Relaxed structures: Pm-3m SrMnO3(100) on Pm-3m SrTiO3(100)

1 cell of SrMnO3(100) on 2 of SrTiO3(100), with [01-1] along [011]; the film is strained by +3.0% and +3.0% in the plane and −1.7% along its normal. The learned potential PET-MAD placed the film on the substrate, for up to three pairs of terminations. DFT then relaxed up to 6 Å on each side of the interface, with the rest of the substrate held and the rest of the film rigid, and the same atoms of each slab alone.

The interface (12 Mn, 66 O, 22 Sr and 10 Ti atoms), relaxed in r2SCAN+rVV10:
110
Lattice="3.902 3.902 0 -3.902 3.902 0 0 0 53.76" pbc="T T F"
Ti 1.89 1.905 7.049
O 0.046 1.98 6.961
O -1.913 3.937 6.955
O 1.989 3.937 6.955
Ti 1.89 5.806 7.049
O 0.046 5.881 6.961
Sr -0.035 3.886 8.789
Sr 3.867 3.886 8.789
O -1.932 1.957 8.889
O -1.932 5.859 8.889
O 0.022 1.952 10.84
O -1.923 3.902 10.84
O 1.979 3.902 10.84
O 0.022 5.854 10.84
Ti 1.908 1.948 10.857
Ti 1.908 5.85 10.857
Sr 0 0 12.779
O -1.951 1.951 12.779
O 1.951 1.951 12.779
Sr 0 3.902 12.779
Ti -1.951 1.951 14.73
O 0 1.951 14.73
Ti 1.951 1.951 14.73
O -1.951 3.902 14.73
O 1.951 3.902 14.73
O 0 5.853 14.73
Sr 0 0 16.681
O -1.951 1.951 16.681
O 1.951 1.951 16.681
Sr 0 3.902 16.681
Ti -1.951 1.951 18.632
O 0 1.951 18.632
Ti 1.951 1.951 18.632
O -1.951 3.902 18.632
O 1.951 3.902 18.632
O 0 5.853 18.632
O -1.95 1.954 20.575
Sr -0.006 3.904 20.578
Sr 3.896 3.904 20.578
O -1.948 5.851 20.575
O 0.004 1.929 22.5
Ti 1.939 1.956 22.512
O -1.922 3.902 22.506
O 1.938 3.902 22.498
O 0.004 5.874 22.504
Ti 1.939 5.858 22.512
O -1.947 1.948 24.459
O 1.95 1.958 24.46
Sr -0.008 3.906 24.461
Sr 3.894 3.906 24.461
O 0.004 1.954 26.299
Mn 1.945 1.955 26.31
O -1.951 3.903 26.291
O 1.952 3.905 26.302
O 0.002 5.855 26.294
Mn 1.945 5.857 26.31
Sr -0.003 0.003 28.177
O -1.951 1.959 28.173
Sr -0.004 3.905 28.177
O -1.947 5.852 28.173
Mn -1.956 1.956 30.026
O 0.002 1.953 30.023
Mn 1.946 1.954 30.026
O -1.949 3.906 30.026
O 1.95 3.904 30.021
O 0.004 5.857 30.025
Sr -0.001 0.004 31.879
O -1.952 1.955 31.879
O 1.95 1.955 31.879
Sr -0.001 3.906 31.879
Mn -1.952 1.955 33.741
O 0 1.955 33.741
Mn 1.95 1.955 33.741
O -1.952 3.906 33.741
O 1.95 3.906 33.741
O -0.001 5.857 33.741
Sr -0.001 0.004 35.602
O -1.952 1.955 35.602
O 1.95 1.955 35.602
Sr -0.001 3.906 35.602
Mn -1.952 1.955 37.464
O 0 1.955 37.464
Mn 1.95 1.955 37.464
O -1.952 3.906 37.464
O 1.95 3.906 37.464
O -0.001 5.857 37.464
Sr -0.001 0.004 39.325
O -1.952 1.955 39.325
O 1.95 1.955 39.325
Sr -0.001 3.906 39.325
Mn -1.952 1.955 41.187
O 0 1.955 41.187
Mn 1.95 1.955 41.187
O -1.952 3.906 41.187
O 1.95 3.906 41.187
O -0.001 5.857 41.187
Sr -0.004 3.906 43.027
Sr 3.898 3.905 43.029
O -1.951 1.956 43.055
O 1.952 1.956 43.055
Mn -1.953 1.955 44.945
O 0 1.953 44.904
Mn 1.949 1.955 44.946
O -1.951 3.906 44.905
O 1.951 3.906 44.906
O 0.001 5.856 44.905
Sr 0.003 0.006 46.612
Sr 0 3.908 46.612
O -1.95 1.953 46.784
O 1.948 1.952 46.786

The strained slab of Pm-3m SrMnO3(100) alone (12 Mn, 36 O and 12 Sr atoms), relaxed in r2SCAN+rVV10:
60
Lattice="3.902 3.902 0 -3.902 3.902 0 0 0 34.56" pbc="T T F"
O 0.086 1.93 7.287
O -1.925 3.821 7.287
O 1.986 3.784 7.256
O 0.122 5.823 7.256
Mn -2.047 2.074 7.368
Mn 1.833 2.051 7.368
Sr -0.015 3.933 9.028
Sr 3.875 3.921 9.028
O -1.861 5.795 9.127
O 2.014 5.768 9.127
O 0.057 1.96 10.962
Mn 1.897 2.016 10.989
O -1.955 3.85 10.962
O 1.991 3.857 10.976
O 0.051 5.818 10.976
Mn 1.891 5.911 10.989
Sr 0 0.005 12.829
O -1.951 1.956 12.829
O 1.951 1.956 12.829
Sr 0 3.907 12.829
Mn -1.951 1.956 14.691
O 0 1.956 14.691
Mn 1.951 1.956 14.691
O -1.951 3.907 14.691
O 1.951 3.907 14.691
O 0 5.858 14.691
Sr 0 0.005 16.552
O -1.951 1.956 16.552
O 1.951 1.956 16.552
Sr 0 3.907 16.552
Mn -1.951 1.956 18.414
O 0 1.956 18.414
Mn 1.951 1.956 18.414
O -1.951 3.907 18.414
O 1.951 3.907 18.414
O 0 5.858 18.414
Sr 0 0.005 20.275
O -1.951 1.956 20.275
O 1.951 1.956 20.275
Sr 0 3.907 20.275
Mn -1.951 1.956 22.137
O 0 1.956 22.137
Mn 1.951 1.956 22.137
O -1.951 3.907 22.137
O 1.951 3.907 22.137
O 0 5.858 22.137
Sr -0.003 0.004 23.979
O -1.951 1.957 24.005
O 1.953 1.957 24.005
Sr -0.004 3.907 23.977
Mn -1.952 1.956 25.895
O 0 1.954 25.854
Mn 1.95 1.956 25.895
O -1.951 3.907 25.854
O 1.952 3.907 25.856
O 0.001 5.857 25.855
Sr 0.003 0.007 27.562
Sr 0.001 3.909 27.562
O -1.95 1.954 27.734
O 1.948 1.953 27.736

The interface (12 Mn, 66 O, 22 Sr and 10 Ti atoms), relaxed in r2SCAN+rVV10:
110
Lattice="3.902 3.902 0 -3.902 3.902 0 0 0 53.76" pbc="T T F"
O 1.948 1.948 6.678
O 1.948 5.85 6.678
Sr -3.898 3.904 6.887
Sr 0.004 3.904 6.887
O -0.001 1.949 8.624
Ti -1.95 1.952 8.579
Ti 1.952 1.952 8.579
O -1.952 3.9 8.623
O 1.95 3.9 8.623
O -0.001 5.851 8.624
O 1.95 1.949 10.59
Sr -3.9 3.903 10.632
Sr 0.002 3.903 10.632
O 1.95 5.851 10.59
Ti -1.951 1.951 12.525
O 0 1.951 12.525
Ti 1.951 1.951 12.525
O -1.951 3.902 12.525
O 1.951 3.902 12.525
O 0 5.853 12.525
Sr 0 0 14.476
O -1.951 1.951 14.476
O 1.951 1.951 14.476
Sr 0 3.902 14.476
Ti -1.951 1.951 16.427
O 0 1.951 16.427
Ti 1.951 1.951 16.427
O -1.951 3.902 16.427
O 1.951 3.902 16.427
O 0 5.853 16.427
Sr 0 0 18.378
O -1.951 1.951 18.378
O 1.951 1.951 18.378
Sr 0 3.902 18.378
O 0.008 1.861 20.323
Ti 1.933 1.958 20.323
O -1.856 3.898 20.322
O 1.874 3.898 20.324
O 0.008 5.935 20.323
Ti 1.934 5.862 20.323
O -1.945 1.95 22.271
Sr -0.012 3.907 22.277
Sr 3.889 3.906 22.276
O -1.944 5.85 22.271
O 0.007 2.003 24.203
Ti 1.936 1.954 24.21
O -1.995 3.902 24.205
O 2.011 3.902 24.203
O 0.007 5.801 24.204
Ti 1.936 5.856 24.21
O -1.947 1.951 26.16
Sr -0.006 3.903 26.164
Sr 3.897 3.903 26.164
O -1.948 5.854 26.16
O 0.004 1.947 27.998
Mn 1.949 1.951 28.009
O -1.944 3.904 27.997
O 1.948 3.904 27.998
O 0.004 5.86 27.997
Mn 1.949 5.852 28.009
Sr 0 0.001 29.876
O -1.949 1.953 29.872
O 1.953 1.952 29.872
Sr 0 3.903 29.876
Mn -1.95 1.952 31.72
O 0.001 1.952 31.72
Mn 1.952 1.952 31.72
O -1.95 3.903 31.72
O 1.952 3.903 31.72
O 0.001 5.854 31.72
Sr 0.001 0.001 33.581
O -1.95 1.952 33.581
O 1.952 1.952 33.581
Sr 0.001 3.903 33.581
Mn -1.95 1.952 35.443
O 0.001 1.952 35.443
Mn 1.952 1.952 35.443
O -1.95 3.903 35.443
O 1.952 3.903 35.443
O 0.001 5.854 35.443
Sr 0.001 0.001 37.305
O -1.95 1.952 37.305
O 1.952 1.952 37.305
Sr 0.001 3.903 37.305
Mn -1.95 1.952 39.166
O 0.001 1.952 39.166
Mn 1.952 1.952 39.166
O -1.95 3.903 39.166
O 1.952 3.903 39.166
O 0.001 5.854 39.166
Sr 0.001 0.001 41.028
O -1.95 1.952 41.028
O 1.952 1.952 41.028
Sr 0.001 3.903 41.028
O -0.1 2.172 42.763
O 2.182 3.804 42.762
Mn 1.719 2.021 42.926
Mn 2.026 5.626 42.927
O -2.057 4.152 43.106
O 0.249 5.745 43.107
O -1.527 1.697 44.809
O 1.701 2.368 44.807
Sr -0.321 4.031 44.936
Sr 0.121 7.472 44.934
Mn 1.48 2.102 46.621
Mn 2.111 5.381 46.625
O -2.089 4.353 46.671
O 0.459 5.711 46.68
O -0.268 2.318 47.066
O 2.318 3.626 47.059

The strained slab of Pm-3m SrMnO3(100) alone (12 Mn, 36 O and 12 Sr atoms), relaxed in r2SCAN+rVV10:
60
Lattice="3.902 3.902 0 -3.902 3.902 0 0 0 34.56" pbc="T T F"
O -1.95 1.952 6.801
O 1.952 1.952 6.801
Sr 0.001 0.001 7.012
Sr 0.001 3.904 7.012
Mn -1.95 1.952 8.641
Mn 1.952 1.952 8.641
O 0.002 1.952 8.67
O -1.949 3.903 8.67
O 1.952 3.903 8.67
O 0.002 5.854 8.67
Sr 0.002 0.002 10.597
O -1.949 1.953 10.556
O 1.953 1.953 10.556
Sr 0.001 3.904 10.597
Mn -1.949 1.953 12.406
O 0.002 1.953 12.406
Mn 1.953 1.953 12.406
O -1.949 3.904 12.406
O 1.953 3.904 12.406
O 0.002 5.855 12.406
Sr 0.002 0.002 14.268
O -1.949 1.953 14.268
O 1.953 1.953 14.268
Sr 0.002 3.904 14.268
Mn -1.949 1.953 16.129
O 0.002 1.953 16.129
Mn 1.953 1.953 16.129
O -1.949 3.904 16.129
O 1.953 3.904 16.129
O 0.002 5.855 16.129
Sr 0.002 0.002 17.991
O -1.949 1.953 17.991
O 1.953 1.953 17.991
Sr 0.002 3.904 17.991
Mn -1.949 1.953 19.852
O 0.002 1.953 19.852
Mn 1.953 1.953 19.852
O -1.949 3.904 19.852
O 1.953 3.904 19.852
O 0.002 5.855 19.852
Sr 0.002 0.002 21.714
O -1.949 1.953 21.714
O 1.953 1.953 21.714
Sr 0.002 3.904 21.714
O -0.099 2.173 23.449
O 2.183 3.805 23.448
Mn 1.72 2.022 23.612
Mn 2.027 5.627 23.613
O -2.056 4.153 23.792
O 0.25 5.746 23.793
O -1.526 1.698 25.495
O 1.702 2.369 25.494
Sr -0.32 4.032 25.623
Sr 0.122 7.473 25.62
Mn 1.481 2.103 27.307
Mn 2.112 5.382 27.311
O -2.088 4.354 27.357
O 0.461 5.712 27.366
O 2.32 3.627 27.745
O -0.267 2.319 27.752

The interface (12 Mn, 66 O, 22 Sr and 10 Ti atoms), relaxed in r2SCAN+rVV10:
110
Lattice="3.902 3.902 0 -3.902 3.902 0 0 0 53.76" pbc="T T F"
O 1.948 1.948 6.8
O 1.948 5.85 6.8
Sr -3.898 3.904 7.009
Sr 0.004 3.904 7.009
O -0.001 1.949 8.746
Ti -1.95 1.952 8.701
Ti 1.952 1.952 8.701
O -1.952 3.9 8.745
O 1.95 3.9 8.745
O -0.001 5.851 8.746
O 1.95 1.949 10.712
O 1.95 5.851 10.712
Sr -3.9 3.903 10.754
Sr 0.002 3.903 10.754
Ti -1.951 1.951 12.647
O 0 1.951 12.647
Ti 1.951 1.951 12.647
O -1.951 3.902 12.647
O 1.951 3.902 12.647
O 0 5.853 12.647
Sr 0 0 14.598
O -1.951 1.951 14.598
O 1.951 1.951 14.598
Sr 0 3.902 14.598
Ti -1.951 1.951 16.549
O 0 1.951 16.549
Ti 1.951 1.951 16.549
O -1.951 3.902 16.549
O 1.951 3.902 16.549
O 0 5.853 16.549
Sr 0 0 18.5
O -1.951 1.951 18.5
O 1.951 1.951 18.5
Sr 0 3.902 18.5
O -1.982 3.915 20.424
O 1.983 3.915 20.424
Ti -1.954 5.813 20.443
Ti 1.95 5.813 20.443
O 0.001 1.994 20.462
O 0.001 5.833 20.465
O -1.949 1.985 22.39
O 1.95 1.985 22.39
Sr -0.001 3.837 22.4
Sr -0.001 7.736 22.399
O -1.951 3.951 24.122
O 1.949 3.951 24.122
Ti -1.952 5.702 24.318
Ti 1.951 5.702 24.318
O -0.001 2.038 24.518
O -0.001 5.942 24.517
O -1.951 2.033 26.305
O 1.95 2.033 26.305
Mn -0.001 2.205 26.436
Mn -0.001 6.106 26.437
O -0.001 0.046 26.555
O -0.001 3.95 26.554
Sr -1.952 4.061 28.237
Sr 1.95 4.061 28.237
O 0 2.013 28.264
O 0 5.913 28.265
O 0 0.07 30.115
O -1.95 2.055 30.103
Mn -0.002 2.135 30.116
O 1.952 2.055 30.103
O 0 3.972 30.115
Mn -0.002 6.037 30.116
O -0.001 2.072 31.967
Sr -1.952 4.023 31.967
Sr 1.95 4.023 31.967
O -0.001 5.974 31.967
O -0.001 0.121 33.829
O -1.952 2.072 33.829
Mn -0.001 2.072 33.829
O 1.95 2.072 33.829
O -0.001 4.023 33.829
Mn -0.001 5.974 33.829
O -0.001 2.072 35.69
Sr -1.952 4.023 35.69
Sr 1.95 4.023 35.69
O -0.001 5.974 35.69
O -0.001 0.121 37.552
O -1.952 2.072 37.552
Mn -0.001 2.072 37.552
O 1.95 2.072 37.552
O -0.001 4.023 37.552
Mn -0.001 5.974 37.552
O -0.001 2.072 39.413
Sr -1.952 4.023 39.413
Sr 1.95 4.023 39.413
O -0.001 5.974 39.413
O -0.001 0.121 41.275
O -1.952 2.072 41.275
Mn -0.001 2.072 41.275
O 1.95 2.072 41.275
O -0.001 4.023 41.275
Mn -0.001 5.974 41.275
O 0.001 2.074 43.143
Sr -1.955 4.024 43.115
Sr 1.947 4.022 43.117
O -0.001 5.975 43.143
O -0.001 0.121 44.993
O -1.951 2.071 44.992
Mn -0.002 2.073 45.033
O 1.951 2.071 44.993
O 0 4.024 44.994
Mn -0.002 5.975 45.033
Sr -1.951 4.025 46.7
Sr 1.954 4.026 46.7
O -0.003 2.069 46.874
O 0 5.973 46.872
